Relaxed crystal structures

K2ZnS2 (Ibam), relaxed in HSEsol:
{"group": "Ibam", "cell": {"a": 6.656, "b": 12.52, "c": 6.13}, "sites": [["K", "8j", 0.1671, 0.3546, 0], ["Zn", "4a", 0, 0, 0.25], ["S", "8j", 0.1888, 0.1023, 0]]}

K2S (Fm-3m), relaxed in HSEsol:
{"group": "Fm-3m", "cell": {"a": 7.33}, "sites": [["K", "8c", 0.25, 0.25, 0.25], ["S", "4a", 0, 0, 0]]}

KNaS (Pnma), relaxed in HSEsol:
{"group": "Pnma", "cell": {"a": 7.708, "b": 4.582, "c": 8.272}, "sites": [["K", "4c", 0.0139, 0.25, 0.6833], ["Na", "4c", 0.1458, 0.25, 0.0749], ["S", "4c", 0.7811, 0.25, 0.1061]]}

KLiS (P4/nmm), relaxed in HSEsol:
{"group": "P4/nmm", "origin": 2, "cell": {"a": 4.264, "c": 6.891}, "sites": [["K", "2c", 0.25, 0.25, 0.6604], ["Li", "2a", 0.75, 0.25, 0], ["S", "2c", 0.25, 0.25, 0.1882]]}

KNaS (P-43m), relaxed in HSEsol:
{"group": "P-43m", "cell": {"a": 6.911}, "sites": [["K", "1b", 0.5, 0.5, 0.5], ["K", "3c", 0, 0.5, 0.5], ["Na", "1a", 0, 0, 0], ["Na", "3d", 0.5, 0, 0], ["S", "4e", 0.2343, 0.2343, 0.2343]]}

KNaS (P-43m), relaxed in r2SCAN:
{"group": "P-43m", "cell": {"a": 6.969}, "sites": [["K", "1b", 0.5, 0.5, 0.5], ["K", "3c", 0, 0.5, 0.5], ["Na", "1a", 0, 0, 0], ["Na", "3d", 0.5, 0, 0], ["S", "4e", 0.234, 0.234, 0.234]]}

K3NaS2 (P42/mcm), relaxed in HSEsol:
{"group": "P4_2/mcm", "cell": {"a": 7.136, "c": 7.122}, "sites": [["K", "2d", 0.5, 0.5, 0.25], ["K", "4e", 0, 0.5, 0.25], ["Na", "2b", 0, 0, 0.25], ["S", "4i", 0.2349, 0.2349, 0]]}

K5Na3S4 (P-42m), relaxed in HSEsol:
{"group": "P-42m", "cell": {"a": 7.019, "c": 7.029}, "sites": [["K", "1b", 0.5, 0.5, 0.5], ["K", "1c", 0, 0, 0.5], ["K", "1d", 0.5, 0.5, 0], ["K", "2f", 0.5, 0, 0.5], ["Na", "1a", 0, 0, 0], ["Na", "2e", 0.5, 0, 0], ["S", "4n", 0.2417, 0.2417, 0.2274]]}

K3CuS2 (P42/mcm), relaxed in HSEsol:
{"group": "P4_2/mcm", "cell": {"a": 6.639, "c": 7.962}, "sites": [["K", "2d", 0.5, 0.5, 0.25], ["K", "4e", 0, 0.5, 0.25], ["Cu", "2a", 0, 0, 0], ["S", "4i", 0.2325, 0.2325, 0]]}

K3AgS2 (P42/mcm), relaxed in HSEsol:
{"group": "P4_2/mcm", "cell": {"a": 6.842, "c": 7.83}, "sites": [["K", "2d", 0.5, 0.5, 0.25], ["K", "4e", 0, 0.5, 0.25], ["Ag", "2a", 0, 0, 0], ["S", "4i", 0.246, 0.246, 0]]}

K4HfS4 (P-43m), relaxed in HSEsol:
{"group": "P-43m", "cell": {"a": 6.59}, "sites": [["K", "1b", 0.5, 0.5, 0.5], ["K", "3c", 0, 0.5, 0.5], ["Hf", "1a", 0, 0, 0], ["S", "4e", 0.2108, 0.2108, 0.2108]]}

K5Na3S4 (I-42m), relaxed in HSEsol:
{"group": "I-42m", "cell": {"a": 7.017, "c": 14.042}, "sites": [["K", "2b", 0, 0, 0.5], ["K", "4d", 0, 0.5, 0.25], ["K", "4e", 0, 0, 0.2524], ["Na", "2a", 0, 0, 0], ["Na", "4c", 0, 0.5, 0], ["S", "8i", 0.2393, 0.2393, 0.1137]]}

KNaS (Fddd), relaxed in HSEsol:
{"group": "Fddd", "origin": 1, "cell": {"a": 9.838, "b": 9.783, "c": 13.825}, "sites": [["K", "16g", 0, 0, 0.1219], ["Na", "16g", 0, 0, 0.378], ["S", "16e", 0.2703, 0, 0]]}

K5Na3S4 (I-42m), relaxed in r2SCAN:
{"group": "I-42m", "cell": {"a": 7.076, "c": 14.164}, "sites": [["K", "2b", 0, 0, 0.5], ["K", "4d", 0, 0.5, 0.25], ["K", "4e", 0, 0, 0.2528], ["Na", "2a", 0, 0, 0], ["Na", "4c", 0, 0.5, 0], ["S", "8i", 0.2387, 0.2387, 0.1133]]}

K5Na3S4 (Pm), relaxed in HSEsol:
{"group": "Pm", "cell": {"a": 7.754, "b": 4.636, "c": 8.589, "beta": 91.03}, "sites": [["K", "1a", 0.014, 0, 0.683], ["K", "1b", 0.4808, 0.5, 0.1851], ["K", "1b", 0.9707, 0.5, 0.3327], ["K", "1a", 0.5063, 0, 0.8095], ["K", "1a", 0.1465, 0, 0.0813], ["Na", "1b", 0.3525, 0.5, 0.5762], ["Na", "1b", 0.842, 0.5, 0.9246], ["Na", "1a", 0.6352, 0, 0.4337], ["S", "1a", 0.7551, 0, 0.1126], ["S", "1b", 0.7165, 0.5, 0.6088], ["S", "1b", 0.2173, 0.5, 0.8754], ["S", "1a", 0.2768, 0, 0.412]]}

K5Na3S4 (P-42m), relaxed in HSEsol:
{"group": "P-42m", "cell": {"a": 6.541, "c": 7.491}, "sites": [["K", "1a", 0, 0, 0], ["K", "4n", 0.2573, 0.2573, 0.64], ["Na", "1d", 0.5, 0.5, 0], ["Na", "2e", 0.5, 0, 0], ["S", "4n", 0.2633, 0.2633, 0.2247]]}
